Relaxed structures: amorphous SiO2/HfO2 with an oxide layer of 75% Dy and 25% Mg

Each slab has the added oxide between SiO2 below and HfO2 above. Learned potentials melted, quenched and relaxed it. DFT then relaxed only its middle, for up to 12 steps.

A slab (Dy6Hf24Mg2O107Si24), relaxed in r2SCAN:
163
Lattice="10.5 0 0 0 10.5 0 0 0 29" pbc="T T F"
O 7.487 4.775 5.182
O 4.785 4.361 5.291
O 6.222 2.207 5.454
O 9.976 4.324 5.615
O 9.567 6.902 5.647
O 2.153 3.563 5.651
Si 6.265 3.812 5.74
O 0.274 1.742 5.941
Si 8.825 5.439 5.945
O 1.538 8.068 5.867
O 9.984 9.557 6.036
O 6.051 10.086 6.014
O 8.296 1.01 6.108
Si 0.625 3.317 6.185
Si 3.409 4.463 6.174
O 2.889 5.972 6.196
O 4.306 8.141 6.271
Si 6.728 1.001 6.438
Si 10.488 8.053 6.385
Si 9.77 0.587 6.528
Si 2.859 7.511 6.636
Si 5.507 8.925 7.017
O 6.395 3.799 7.361
O 8.242 5.737 7.431
O 6.797 7.999 7.455
O 0.604 3.731 7.739
O 3.838 4.085 7.708
O 0.049 7.833 8.037
O 9.853 0.628 8.135
O 6.477 1.127 8.066
Si 7.15 6.618 8.248
O 2.609 7.785 8.219
O 4.895 9.647 8.335
Si 5.287 4.387 8.37
O 5.663 5.964 8.436
Si 1.257 8.095 9.077
Si 5.76 0.225 9.224
Si 0.973 3.25 9.213
O 1.417 1.683 9.271
Si 0.268 0.543 9.485
O 1.037 9.614 9.645
O 7.903 6.728 9.662
O 2.208 4.098 9.769
O 4.959 3.913 9.884
O 10.134 3.499 10.058
O 4.815 1.094 10.215
O 6.84 10.023 10.203
O 1.277 7.03 10.285
Si 3.524 4.037 10.663
O 9.92 1.021 10.806
Si 8.155 7.101 11.207
Si 9.607 2.588 11.302
O 8.784 8.624 11.35
O 7.988 2.832 11.366
O 3.392 5.488 11.406
Si 2.149 6.654 11.604
O 6.601 7.751 11.61
Si 7.307 9.327 11.599
Si 4.526 1.556 11.743
O 3.484 2.799 11.697
O 3.158 7.878 11.949
O 8.716 6.003 12.177
O 6.062 4.632 12.324
Si 6.951 3.322 12.519
O 5.84 2.069 12.621
O 10.338 3.098 12.63
Dy 5.096 6.489 12.597
O 4.036 0.373 12.706
O 1.191 6.127 12.746
O 7.015 10.038 12.958
Dy 10.024 5.014 13.585
Dy 2.932 9.265 13.649
O 7.828 3.401 13.896
Mg 5.725 0.446 13.994
O 6.271 6.762 14.393
O 3.526 6.959 14.38
O 4.501 9.697 15.18
O 1.807 9.986 15.293
O 3.445 4.365 15.402
O 1.218 5.411 15.402
Si 2.789 5.896 15.36
Si 7.023 5.969 15.538
O 6.328 1.732 15.559
O 3.107 1.91 15.596
O 10.124 3.258 15.606
O 8.61 5.591 15.604
Hf 8.112 3.044 15.859
Hf 1.553 3.268 16.044
O 6.392 4.441 16.018
Mg 4.882 7.821 15.963
Hf 4.79 2.892 16.16
Hf 3.074 0.018 16.658
O 3.27 6.568 16.783
O 6.467 6.819 16.835
O 8.392 1.51 17.222
O 1.279 1.858 17.475
O 4.633 1.441 17.614
Dy 6.576 0.18 17.697
O 4.652 9.161 17.657
Dy 10.162 0.265 17.805
O 8.199 3.956 17.812
Dy 9.939 5.447 17.839
O 8.388 9.361 17.786
O 1.575 4.351 17.859
O 1.641 9.683 17.907
O 4.75 3.966 17.967
Hf 6.566 5.275 18.258
Hf 3.287 5.501 18.519
O 10.44 7.331 18.677
O 8.092 6.367 18.911
O 5.096 6.374 19.068
O 6.616 1.581 19.406
Hf 1.316 2.793 19.422
Hf 8.522 8.244 19.388
O 10.058 1.665 19.494
Hf 4.7 2.525 19.528
Hf 8.338 2.74 19.482
O 2.751 7.059 19.507
Hf 4.681 8.321 19.482
Hf 1.383 8.518 19.48
O 2.957 1.687 19.68
O 10.081 4.208 19.806
O 6.57 9.14 19.793
O 10.095 9.513 19.95
O 6.625 4.12 19.96
O 3.095 4.155 20.004
O 3.167 9.49 20.055
O 1.34 3 21.604
O 4.843 2.997 21.602
O 8.337 2.998 21.601
O 1.345 8.249 21.608
O 4.838 8.248 21.601
O 8.339 8.247 21.604
O 1.34 0.277 21.8
O 4.838 0.276 21.8
O 8.34 0.274 21.798
O 1.341 5.528 21.798
O 4.84 5.525 21.796
O 8.341 5.526 21.798
Hf 3.09 4.413 22.084
Hf 6.589 4.413 22.085
Hf 10.09 4.415 22.085
Hf 3.089 9.662 22.089
Hf 6.588 9.663 22.086
Hf 10.09 9.664 22.089
Hf 1.34 1.75 23.188
Hf 4.839 1.75 23.189
Hf 8.339 1.751 23.186
Hf 1.342 6.999 23.19
Hf 4.84 7 23.186
Hf 8.34 7 23.189
O 3.088 0.604 23.615
O 6.59 0.605 23.611
O 10.089 0.605 23.613
O 3.091 3.045 23.56
O 6.59 3.047 23.562
O 10.087 3.047 23.559
O 3.091 5.852 23.611
O 6.59 5.854 23.61
O 10.091 5.854 23.612
O 3.093 8.295 23.566
O 6.587 8.296 23.561
O 10.089 8.296 23.564

A slab (Dy6Hf24Mg2O107Si24), relaxed in r2SCAN:
163
Lattice="10.5 0 0 0 10.5 0 0 0 29" pbc="T T F"
O 8.751 1.072 5.258
O 0.899 1.515 5.375
O 9.747 3.645 5.466
O 7.981 8.925 5.536
O 6.188 0.344 5.736
O 9.071 6.394 5.742
O 3.649 1.097 5.79
Si 9.928 2.061 5.846
Si 7.746 10.481 5.975
O 7.373 4.471 6.114
Si 8.949 4.845 6.247
Si 2.13 1.106 6.373
Si 8.864 7.868 6.417
O 10.311 8.581 6.496
Si 5.07 1.144 6.588
O 5.533 2.681 6.754
O 1.906 10.106 6.95
Si 6.373 3.944 7.265
O 9.815 1.931 7.475
O 2.064 2.247 7.507
O 8.029 0.079 7.581
O 5.334 5.141 7.606
Si 0.784 9.171 7.633
O 9.45 4.824 7.804
O 8.181 7.773 7.902
O 4.922 0.519 8.088
O 1.421 7.861 8.319
Si 9.256 0.728 8.414
O 7.304 3.575 8.559
O 10.433 10.126 8.645
O 3.167 4.187 8.755
Si 4.35 5.271 8.874
Si 2.384 2.801 8.97
O 3.718 6.763 8.954
Si 8.468 4.619 9.094
Si 7.966 7.528 9.465
Si 2.447 7.606 9.548
Si 4.663 0.901 9.605
O 7.685 5.946 9.579
O 3.283 1.694 9.744
O 8.699 1.402 9.807
O 5.943 1.828 9.794
O 1.014 2.835 9.82
O 6.781 8.538 9.86
O 5.22 4.87 10.224
O 2.503 9.12 10.163
O 9.413 4.24 10.35
O 9.243 7.823 10.435
Si 7.28 1.675 10.648
O 4.821 10.139 10.614
O 1.872 6.65 10.719
Si 0.155 3.481 11.014
Si 6.206 9.441 11.074
O 7.204 0.216 11.415
O 7.128 3.054 11.5
Si 5.689 4.047 11.611
Si 2.14 9.624 11.691
O 1.273 4.41 11.81
O 0.423 9.23 11.814
O 4.421 3.086 11.924
Si 9.821 8.007 11.932
O 1.963 0.691 12.09
O 10.212 2.5 12.219
Si 1.516 6.006 12.152
O 6.097 8.382 12.296
Mg 10.485 0.582 12.369
O 0.069 6.692 12.526
O 3.038 8.776 12.644
O 6.053 5.003 12.836
O 8.654 8.425 12.969
Dy 2.728 2.825 13.082
O 2.548 6.043 13.361
Si 7.108 8.489 13.57
O 9.32 0.491 13.938
O 6.731 10.061 13.982
Dy 9.634 3.01 14.396
Dy 2.775 7.999 14.542
O 3.858 3.726 14.678
O 0.97 4.255 14.724
Si 7.853 0.39 14.752
O 6.973 7.461 14.785
O 1.317 9.475 14.792
O 8.478 4.772 14.895
Dy 6.278 5.196 14.942
O 7.704 1.935 15.176
O 0.707 1.71 15.503
Hf 2.654 4.996 15.558
Mg 10.146 5.579 15.584
O 4.237 6.533 15.562
O 1.277 6.772 15.72
Hf 10.413 10.341 15.668
O 8.294 9.897 15.96
O 9.894 3.595 17.117
O 2.758 3.516 17.165
O 6 3.588 17.162
Dy 7.942 7.747 17.163
O 10.252 8.876 17.159
O 6.358 6.14 17.256
O 2.775 1.002 17.422
O 6.109 0.986 17.446
Dy 7.954 2.258 17.438
O 9.761 6.312 17.401
O 9.899 0.927 17.481
Hf 0.999 2.284 17.534
O 2.744 5.977 17.533
Hf 4.554 7.164 17.493
O 2.979 8.575 17.597
Hf 4.511 2.235 17.717
Hf 1.112 7.426 17.747
O 5.789 8.692 17.789
Hf 6.344 4.863 18.885
Hf 9.675 4.872 18.874
O 8.123 8.989 18.909
Hf 2.65 10.169 18.92
Hf 6.433 10.208 18.946
O 8.009 3.712 19.02
Hf 2.717 4.668 19.032
Hf 9.824 10.037 18.964
O 0.98 3.645 19.109
O 4.462 3.528 19.226
O 4.577 6.196 19.331
O 1.042 8.904 19.267
O 4.493 0.683 19.375
O 1.072 0.969 19.353
O 8.05 0.951 19.38
O 1.011 6.17 19.393
O 7.991 6.16 19.406
O 2.776 10.263 21.05
O 2.774 5.011 21.055
O 6.275 5.012 21.052
O 9.782 5.018 21.057
O 6.28 10.261 21.05
O 9.775 10.267 21.052
O 2.777 2.288 21.247
O 6.279 2.288 21.246
O 9.777 2.296 21.243
O 2.777 7.537 21.249
O 6.279 7.538 21.247
O 9.779 7.544 21.246
Hf 1.025 1.177 21.532
Hf 4.527 1.175 21.534
Hf 8.029 1.176 21.536
Hf 1.027 6.425 21.541
Hf 4.527 6.424 21.538
Hf 8.029 6.427 21.537
Hf 2.776 3.76 22.638
Hf 6.278 3.76 22.636
Hf 9.778 3.761 22.638
Hf 2.778 9.011 22.634
Hf 6.279 9.011 22.635
Hf 9.778 9.014 22.636
O 1.028 5.055 23.017
O 4.526 5.053 23.01
O 8.025 5.053 23.008
O 1.026 10.306 23.005
O 4.527 10.304 23.007
O 8.026 10.304 23.011
O 1.026 2.612 23.062
O 4.528 2.612 23.06
O 8.029 2.612 23.064
O 1.028 7.865 23.065
O 4.528 7.863 23.061
O 8.029 7.862 23.063

A slab (Dy6Hf24Mg2O107Si24), relaxed in r2SCAN:
163
Lattice="10.5 0 0 0 10.5 0 0 0 30" pbc="T T F"
O 8.5 3.417 5.477
O 6.526 1.433 5.996
Si 7.221 2.867 6.397
O 3.839 0.305 6.565
O 5.876 3.805 6.61
Si 9.366 3.855 6.867
Si 5.399 0.698 6.962
O 9.153 5.465 7.019
O 0.466 3.497 7.087
O 6.089 9.77 7.23
O 1.533 9.385 7.416
Si 2.679 0.043 7.713
O 8.234 2.994 7.749
O 3.312 3.668 7.71
O 7.688 7.738 7.807
O 1.906 1.447 7.945
Si 4.943 3.433 7.92
Si 1.785 3.06 8.012
Si 8.811 6.591 8.14
O 5.182 1.82 8.152
O 10.291 7.312 8.332
Si 6.584 8.789 8.397
Si 1.046 8.331 8.595
O 2.461 7.602 9.039
O 5.242 8.067 9.02
O 5.672 4.279 9.1
O 3.459 9.999 9.059
O 8.081 5.749 9.337
O 7.314 9.8 9.446
O 1.367 3.552 9.508
Si 3.756 8.474 9.591
O 0.505 9.265 9.809
Si 6.819 4.974 9.984
O 9.653 2.673 10.829
O 7.431 3.851 10.911
O 6.021 6.016 10.935
Si 7.824 10.251 10.918
Si 0.704 3.106 10.951
O 3.8 8.405 11.182
O 9.408 10.465 11.215
O 7.263 1.276 11.254
O 1.494 1.762 11.41
Si 0.191 9.443 11.38
Si 8.206 2.628 11.569
O 7.103 9.345 12.037
O 3.857 0.307 12.094
O 0.776 4.27 12.116
O 1.63 9.751 12.109
O 10.027 8.273 12.274
Si 2.732 1.457 12.397
O 3.433 2.93 12.44
Si 5.73 5.707 12.483
Si 3.246 9.176 12.505
O 4.275 6.291 12.825
O 5.676 4.125 12.887
O 8.144 2.725 13.157
Dy 6.068 0.583 13.344
O 6.99 6.142 13.369
O 9.617 5.981 13.544
O 2.544 7.949 13.463
Dy 8.086 8.017 13.523
Si 4.392 3.474 13.624
Si 0.352 4.928 13.556
O 4.673 9.194 13.659
Mg 0.605 7.678 13.782
O 2.366 1.033 13.91
O 1.617 5.873 14.1
Si 3.229 6.402 14.07
O 4.926 2.213 14.46
Dy 8 4.42 14.508
O 7.675 10.174 14.509
O 3.683 4.605 14.606
O 10.332 3.907 14.685
O 0.005 0.95 14.965
Si 4.962 8.495 15.132
O 9.808 8.34 15.178
Si 1.608 0.904 15.289
O 6.411 7.785 15.301
O 3.965 7.16 15.371
Hf 9.149 10.147 15.764
O 8.092 2.423 16.047
O 1.94 2.221 16.207
O 6.159 4.144 16.171
O 4.865 9.721 16.177
O 1.845 10.11 16.215
Dy 10.271 2.719 16.487
Dy 3.906 3.357 16.613
O 8.366 5.586 16.728
Si 6.776 2.807 16.903
Mg 9.37 7.348 16.988
O 5.544 1.786 17.121
Dy 6.017 6.368 17.059
O 8.411 9.058 17.303
O 10.015 0.703 17.563
O 4.193 5.384 17.741
Hf 5.169 10.281 18.051
Hf 1.744 10.309 18.211
O 5.96 8.341 18.334
O 7.247 3.236 18.436
O 10.209 3.614 18.449
O 3.221 8.912 18.381
O 3.495 0.815 18.517
O 3.084 3.334 18.62
Hf 8.616 4.916 18.726
O 0.218 8.962 18.68
O 7.028 0.406 18.827
O 9.84 6.483 18.832
Hf 8.891 10.139 18.94
O 7.049 6.068 19.116
Hf 3.471 5.09 19.583
O 1.361 1.24 19.763
O 1.99 6.584 19.925
Hf 6.529 7.697 20.117
Hf 3.395 2.128 20.155
Hf 7.019 2.099 20.16
Hf 0.025 2.656 20.185
O 4.735 6.611 20.222
Hf 0.227 7.645 20.174
Hf 3.397 8.141 20.179
O 8.924 1.262 20.263
O 5.225 1.354 20.337
O 8.583 8.678 20.43
O 4.735 3.873 20.613
O 8.633 3.895 20.604
O 1.687 3.793 20.697
O 1.651 9.094 20.709
O 5.109 9.154 20.665
O 3.348 2.622 22.291
O 6.844 2.625 22.293
O 10.35 2.629 22.289
O 3.349 7.873 22.282
O 6.849 7.877 22.286
O 10.348 7.879 22.29
O 3.348 5.147 22.478
O 6.85 5.152 22.48
O 10.347 5.156 22.487
O 3.35 10.4 22.484
O 6.851 10.404 22.479
O 10.35 10.405 22.476
Hf 1.596 4.037 22.773
Hf 5.099 4.032 22.772
Hf 8.6 4.039 22.774
Hf 1.599 9.287 22.768
Hf 5.101 9.287 22.768
Hf 8.6 9.288 22.768
Hf 3.349 1.37 23.875
Hf 6.85 1.37 23.874
Hf 10.351 1.372 23.87
Hf 3.35 6.621 23.865
Hf 6.85 6.623 23.869
Hf 10.35 6.626 23.875
O 1.595 2.664 24.247
O 8.601 2.664 24.244
O 1.601 7.916 24.241
O 5.098 7.915 24.24
O 8.599 7.918 24.242
O 1.598 0.222 24.297
O 5.102 0.224 24.296
O 8.6 0.222 24.297
O 5.095 2.665 24.251
O 1.601 5.475 24.298
O 5.099 5.474 24.292
O 8.597 5.476 24.303

A slab (Dy6Hf24Mg2O107Si24), relaxed in r2SCAN:
163
Lattice="10.5 0 0 0 10.5 0 0 0 29" pbc="T T F"
O 1.021 2.878 5.478
O 8.848 3.365 5.457
O 9.662 0.844 5.608
O 3.728 3.622 5.643
O 8.934 8.699 5.605
O 1.872 5.429 5.664
O 8.555 5.945 5.687
O 5.6 1.878 5.946
O 6.349 4.383 5.939
Si 10.038 2.383 5.997
Si 2.183 3.877 6.073
Si 7.954 4.515 6.204
O 3.03 7.819 6.292
Si 8.817 10.15 6.34
Si 5.149 3.364 6.391
Si 9.135 7.288 6.406
O 4.617 9.996 6.46
O 7.244 10.468 6.456
Si 1.817 6.752 6.62
O 0.26 7.228 6.584
Si 5.798 0.552 6.836
Si 4.233 8.568 7.126
O 5.679 7.827 7.322
O 10.024 2.492 7.625
O 2.139 3.711 7.694
O 8.171 4.303 7.819
O 8.223 7.359 7.765
O 9.385 9.998 7.841
O 4.959 3.397 8.019
O 2.187 6.271 8.131
O 5.723 0.973 8.418
Si 6.803 7.678 8.491
Si 9.48 3.697 8.567
O 3.749 8.803 8.64
O 1.15 9.013 8.638
O 0.044 4.913 8.67
Si 1.66 4.864 8.726
Si 10.202 9.527 9.122
Si 5.384 2.415 9.204
O 6.581 6.327 9.443
O 6.666 8.95 9.472
Si 2.482 8.772 9.635
O 0.01 0.302 10.03
O 9.041 3.152 10.018
O 6.208 3.628 10.029
O 9.477 8.411 10.082
O 2.144 4.694 10.218
O 4.268 1.962 10.251
Si 5.957 5.209 10.422
O 2.398 7.379 10.54
O 4.434 5.675 10.682
O 2.836 9.886 10.792
Si 2.874 5.893 11.034
Si 6.497 9.243 11.048
O 6.882 0.196 11.527
Si 9.052 3.131 11.625
Si 9.226 8.399 11.685
O 5.056 8.751 11.733
Si 3.865 2.15 11.799
O 7.555 8.173 11.825
Dy 1.048 0.487 11.851
O 2.328 2.551 11.9
O 6.562 5.235 11.996
O 9.854 1.927 12.319
O 7.552 2.84 12.308
O 9.739 4.417 12.263
O 10.002 7.212 12.419
O 4.868 3.205 12.527
Si 3.758 9.632 12.469
O 9.654 9.747 12.462
O 4.046 0.741 12.606
O 2.437 5.664 12.564
Si 6.334 3.819 12.866
O 2.263 9.172 12.988
Dy 8.157 0.65 13.201
Dy 1.13 3.663 13.415
Mg 9.056 5.821 13.378
Dy 1.38 7.316 13.613
Dy 6.16 7.703 13.741
O 1.245 1.387 13.938
O 4.468 9.322 14.062
O 6.493 3.983 14.424
O 7.372 9.37 14.418
O 0.148 5.493 14.473
O 7.756 6.564 14.528
O 2.577 5.907 15.292
O 6.289 1.065 15.382
O 9.349 0.541 15.466
Hf 4.433 0.165 15.587
O 5.224 6.588 15.555
Hf 0.773 1.136 15.718
O 1.287 3.228 15.71
O 0.925 7.836 15.758
Mg 5.838 2.96 15.902
Hf 7.628 10.112 16.193
O 2.341 10.318 16.161
Hf 0.68 5.865 16.308
Si 3.829 6.21 16.252
O 3.989 2.081 16.406
Dy 7.276 6.085 16.508
O 5.421 9.535 16.866
O 9.311 5.25 16.986
O 3.813 4.85 17.205
O 3.422 7.496 17.208
O 8.078 8.32 17.228
O 6.394 4.244 17.285
Hf 1.782 8.777 17.416
Hf 2.526 3.158 17.457
O 7.995 1.107 17.722
O 0.929 1.822 17.846
O 0.118 9.821 18.024
O 1.153 4.664 18.068
O 0.527 7.218 18.164
Hf 4.822 8.434 18.646
Hf 9.377 8.219 18.737
Hf 9.826 1.099 18.789
Hf 5.16 4.474 18.83
Hf 9.836 4.744 18.827
O 5.451 6.509 18.811
O 3.06 9.306 19.028
Hf 6.673 1.091 19.254
O 9.059 2.942 19.335
O 3.447 3.203 19.255
O 8.706 6.376 19.378
O 5.869 9.884 19.405
O 6.169 2.902 19.525
O 8.597 10.038 19.489
O 4.723 1.189 21.015
O 9.97 1.186 20.996
O 4.721 4.688 21.015
O 9.97 4.681 21
O 4.723 8.183 21.014
O 9.971 8.187 20.997
O 2.195 1.185 21.202
O 7.442 1.182 21.199
O 2.196 4.681 21.205
O 7.441 4.684 21.193
O 2.197 8.187 21.204
O 7.442 8.182 21.19
Hf 3.313 2.933 21.501
Hf 8.559 2.934 21.477
Hf 3.314 6.435 21.498
Hf 8.561 6.433 21.477
Hf 3.311 9.936 21.497
Hf 8.559 9.933 21.476
Hf 0.718 1.183 22.585
Hf 5.978 1.181 22.597
Hf 0.722 4.68 22.587
Hf 5.978 4.683 22.594
Hf 0.722 8.184 22.585
Hf 5.979 8.18 22.592
O 1.87 2.93 23.022
O 4.684 2.937 22.974
O 7.126 2.934 23.01
O 9.928 2.932 22.952
O 1.868 6.433 23.014
O 4.682 6.434 22.974
O 7.127 6.433 23.008
O 9.929 6.434 22.952
O 1.867 9.933 23.018
O 4.682 9.936 22.969
O 7.126 9.927 23.011
O 9.926 9.939 22.951

A slab (Dy6Hf24Mg2O107Si24), relaxed in r2SCAN:
163
Lattice="10.5 0 0 0 10.5 0 0 0 29" pbc="T T F"
O 0.058 4.29 5.227
O 0.013 8.662 5.219
O 9.067 2.102 5.336
O 8.322 10.027 5.298
O 1.52 6.485 5.47
O 8.272 7.332 5.493
O 6.614 1.457 5.617
O 2.605 4.09 5.592
O 2.578 8.879 5.559
O 8.034 4.657 5.689
Si 9.26 3.594 5.896
Si 1.286 8.006 5.947
Si 9.034 8.709 5.869
Si 8.101 0.973 5.972
Si 1.323 4.971 5.967
O 4.821 10.1 5.982
O 4.25 2.17 6.076
O 4.728 7.453 6.113
O 4.949 4.838 6.415
Si 3.943 8.838 6.409
Si 5.319 1.043 6.472
Si 3.852 3.66 6.505
Si 8.076 6.075 6.496
Si 5.199 6.271 7.119
O 6.773 6.34 7.38
O 9.481 3.463 7.513
O 9.126 8.83 7.493
O 8.233 0.871 7.595
O 1.112 4.947 7.595
O 9.29 6.03 7.578
O 1.049 8.034 7.56
O 3.565 8.89 7.988
O 5.707 0.946 8.062
O 3.523 3.583 8.065
Si 10.117 4.784 8.217
Si 10.39 8.672 8.496
O 4.507 6.543 8.566
O 0.461 10.141 8.714
Si 7.152 0.854 8.814
O 1.491 1.993 8.841
Si 2.877 2.712 9.256
Si 3.942 8.031 9.252
O 7.137 2.26 9.69
Si 0.952 0.7 9.78
O 10.35 4.506 9.759
O 10.003 7.866 9.845
O 7.749 10.267 9.862
O 3.945 1.68 9.982
O 2.565 7.852 10.035
O 4.607 9.281 10.171
O 2.333 3.603 10.539
O 2.193 0.085 10.664
O 10.143 0.898 10.735
Si 3.85 0.138 10.767
Si 0.981 4.472 10.929
O 1.474 5.953 11.034
Si 8.71 0.185 11.16
Si 7.28 2.726 11.262
O 8.268 4.016 11.381
Si 2.082 7.338 11.464
Si 9.777 7.858 11.463
O 8.948 9.21 11.855
O 7.874 1.325 11.961
O 5.978 3.221 12.043
O 9.244 6.44 12.057
O 0.789 8.128 12.133
O 4.434 0.47 12.215
Dy 3.801 2.752 12.323
O 0.176 4.113 12.264
Si 9.189 4.785 12.481
O 3.317 7.23 12.469
O 2.933 4.583 13.03
Si 3.192 6.044 13.632
O 2.294 2.043 13.679
O 8.676 4.524 13.964
Mg 5.264 0.745 14.062
O 9.682 0.758 14.055
O 4.785 2.624 14.309
Dy 6.36 4.252 14.401
O 4.522 5.831 14.475
O 1.976 6.454 14.574
Dy 0.649 8.096 14.743
Hf 0.924 1.269 14.822
O 1.75 9.915 14.955
O 6.884 6.368 15.07
O 6.567 10.419 15.232
O 9.054 8.643 15.326
Dy 3.041 3.604 15.374
Hf 8.558 0.06 15.534
O 0.613 3.205 15.489
O 7.612 2.845 15.712
O 10.063 6.002 15.857
Hf 9.398 3.9 16.106
Hf 8.269 6.94 16.23
O 5.277 4.334 16.435
Dy 5.074 6.75 16.433
O 4.314 8.852 16.497
O 10.406 0.662 16.638
O 2.689 1.742 16.632
O 1.136 8.023 16.894
O 2.633 5.148 17.125
Dy 2.234 9.835 17.102
O 7.784 5.061 17.204
O 6.921 8.062 17.245
Hf 5.782 10.049 17.249
O 5.485 1.504 17.296
Hf 6.49 3.173 17.519
Hf 0.939 6.157 17.521
O 8.111 10.451 17.562
O 10.357 4.536 17.913
O 8.768 2.743 18.002
O 9.146 6.931 18.408
Hf 3.291 1.773 18.499
O 3.973 10.355 18.497
Hf 9.794 0.988 18.568
O 4.467 6.678 18.605
O 4.62 3.329 18.875
Hf 8.249 8.766 18.865
O 1.551 0.655 18.961
Hf 8.697 4.89 19.02
Hf 3.458 5.008 19.02
O 6.289 9.575 19.184
Mg 4.335 8.531 19.341
O 9.981 9.623 19.255
O 2.141 3.336 19.485
O 7.009 3.735 19.51
O 1.679 6.168 19.506
O 7.937 0.825 20.407
O 10.38 1.493 20.584
O 2.853 8.981 20.629
O 10.101 4.639 20.678
O 7.896 5.72 20.79
O 8.068 8.551 20.846
O 4.479 4.934 20.906
O 5.383 8.309 20.987
Hf 0.987 3.103 21.152
Hf 5.971 3.416 21.173
Hf 1.272 10.258 21.187
O 5.276 1.494 21.328
Hf 6.413 10.155 21.255
Hf 0.878 6.365 21.409
O 0.42 8.334 21.523
O 2.299 1.654 21.679
Hf 6.55 6.838 21.935
Hf 8.97 1.339 22.097
O 7.604 2.834 22.219
O 1.914 4.56 22.158
Hf 8.759 4.647 22.315
Hf 3.758 8.474 22.39
O 6.481 4.91 22.621
O 2.462 6.888 22.616
Hf 9.143 8.618 22.556
O 10.066 3.028 22.74
Hf 3.769 5.147 22.721
O 10.291 10.39 22.708
Hf 3.885 1.245 22.76
O 9.842 6.307 22.801
O 7.793 10.296 22.763
O 2.563 10.037 22.92
O 5.077 10.055 22.881
O 4.216 3.195 23.235
O 4.847 6.86 23.154
O 7.609 7.596 23.328

A slab (Dy6Hf24Mg2O107Si24), relaxed in r2SCAN:
163
Lattice="10.5 0 0 0 10.5 0 0 0 29" pbc="T T F"
O 4.976 3.59 5.369
O 7.311 4.863 5.421
O 5.118 6.359 5.43
O 6.064 8.851 5.482
O 5.819 0.955 5.571
O 8.28 0.032 5.702
O 0.345 1.408 5.748
O 8.697 2.614 5.675
O 3.318 1.573 5.848
Si 5.746 4.946 5.886
Si 4.845 2.131 6.121
O 3.46 8.271 6.085
Si 6.719 10.214 6.106
Si 8.514 4.124 6.233
O 9.864 5.05 6.179
Si 5.002 7.804 6.159
Si 9.296 1.217 6.252
Si 1.825 1.175 6.426
O 1.703 10.051 6.431
O 1.164 7.209 6.637
Si 2.095 8.552 6.911
Si 0.31 5.913 7.211
O 5.679 4.941 7.518
O 5.481 2.404 7.631
O 1.847 2.175 7.714
O 7.958 3.794 7.73
O 6.62 9.999 7.744
O 5.318 7.782 7.759
O 9.252 0.925 7.881
O 1.253 4.799 7.943
Si 6.4 3.652 8.202
O 9.771 6.56 8.236
O 2.117 8.838 8.51
Si 1.799 3.466 8.692
Si 5.643 9.071 8.693
O 8.858 8.914 8.91
O 4.357 10.012 9.011
Si 8.978 0.026 9.201
O 3.129 3.853 9.538
Si 9.544 7.533 9.49
Si 2.865 9.758 9.631
O 0.746 2.873 9.808
O 6.425 3.538 9.761
O 2.246 0.695 9.95
O 7.622 0.417 10.13
O 10.194 0.369 10.183
O 6.275 8.706 10.153
O 2.78 6.332 10.31
O 0.444 7.769 10.274
O 8.527 6.822 10.501
Si 0.889 1.423 10.552
Mg 6.201 1.923 10.574
Si 3.236 4.852 10.829
Si 1.863 7.488 11.003
O 2.752 8.852 10.987
Si 6.733 9.897 11.158
O 4.749 4.782 11.36
O 5.511 0.385 11.594
O 2.163 4.493 12.029
O 10.041 5.24 12.047
Si 8.652 6.14 11.973
O 0.946 1.569 12.12
O 7.353 5.187 12.111
Si 6.027 4.322 12.275
O 6.388 2.719 12.373
O 1.522 6.968 12.509
O 7.406 9.735 12.602
Si 1.006 5.416 12.739
O 8.694 7.242 13.109
Hf 6.121 0.928 13.602
O 3.967 2.064 13.663
O 5.385 4.588 13.769
Dy 1.701 1.177 14.028
Dy 8.939 9.059 14.188
O 0.873 5.103 14.328
Si 4.582 3.338 14.445
O 0.552 9.834 14.471
O 7.944 0.871 14.61
O 5.129 10.18 14.786
O 5.784 2.535 15.288
O 0.302 2.096 15.431
O 3.543 4.09 15.403
O 10.074 7.518 15.356
O 8.53 4.175 15.734
Hf 10.049 5.647 15.721
Hf 8.83 2.204 15.837
O 3.021 7.292 15.822
O 7.307 7.973 15.876
Dy 5.079 8.339 16.025
O 2.561 0.675 16.093
Dy 1.279 8.706 16.137
Hf 2.868 5.445 16.635
Dy 4.726 0.965 16.694
Dy 6.468 4.131 17.102
O 0.941 5.977 17.109
O 9.364 9.2 17.15
Si 8.266 7.976 17.159
O 6.243 9.944 17.251
Hf 1.317 1.575 17.358
O 7.455 2.248 17.434
O 4.861 6.064 17.354
O 8.764 6.396 17.368
O 2.124 3.32 17.523
O 3.869 9.423 17.593
O 9.841 2.02 17.659
O 4.797 2.913 17.789
O 1.118 9.876 18.218
O 2.747 5.181 18.829
O 7.788 8.12 18.774
O 2.62 1.304 19.012
O 7.735 4.306 19.038
Hf 3.464 3.181 19.135
Hf 9.748 9.693 19.134
Hf 6.345 9.758 19.139
Hf 8.611 2.299 19.164
Mg 1.196 6.351 19.233
O 7.968 0.405 19.325
Hf 4.275 6.401 19.294
Hf 3.003 9.743 19.273
Hf 8.746 5.953 19.375
O 2.633 7.726 19.355
O 5.03 0.626 19.714
O 10.326 4.86 19.699
O 10.268 7.792 19.746
O 10.303 1.038 19.849
O 4.992 4.562 19.84
O 5.266 8.104 19.804
O 3.778 2.736 21.403
O 9.029 2.732 21.403
O 3.78 6.229 21.398
O 9.027 6.234 21.398
O 3.777 9.746 21.395
O 9.026 9.745 21.394
O 1.053 2.735 21.602
O 6.303 2.731 21.592
O 1.05 6.232 21.595
O 6.301 6.227 21.599
O 1.051 9.736 21.592
O 6.3 9.731 21.595
Hf 5.184 0.982 21.884
Hf 10.434 0.984 21.887
Hf 5.185 4.478 21.889
Hf 10.437 4.481 21.89
Hf 5.19 7.98 21.885
Hf 10.438 7.984 21.882
Hf 2.521 2.733 22.989
Hf 7.768 2.729 22.985
Hf 2.523 6.232 22.981
Hf 7.773 6.228 22.984
Hf 2.522 9.736 22.979
Hf 7.773 9.733 22.981
O 1.369 0.982 23.413
O 3.811 0.984 23.358
O 6.617 0.982 23.41
O 9.06 0.981 23.359
O 1.372 4.486 23.416
O 3.813 4.483 23.362
O 6.62 4.477 23.414
O 9.06 4.483 23.358
O 1.375 7.984 23.404
O 3.814 7.985 23.351
O 6.626 7.979 23.41
O 9.065 7.986 23.351
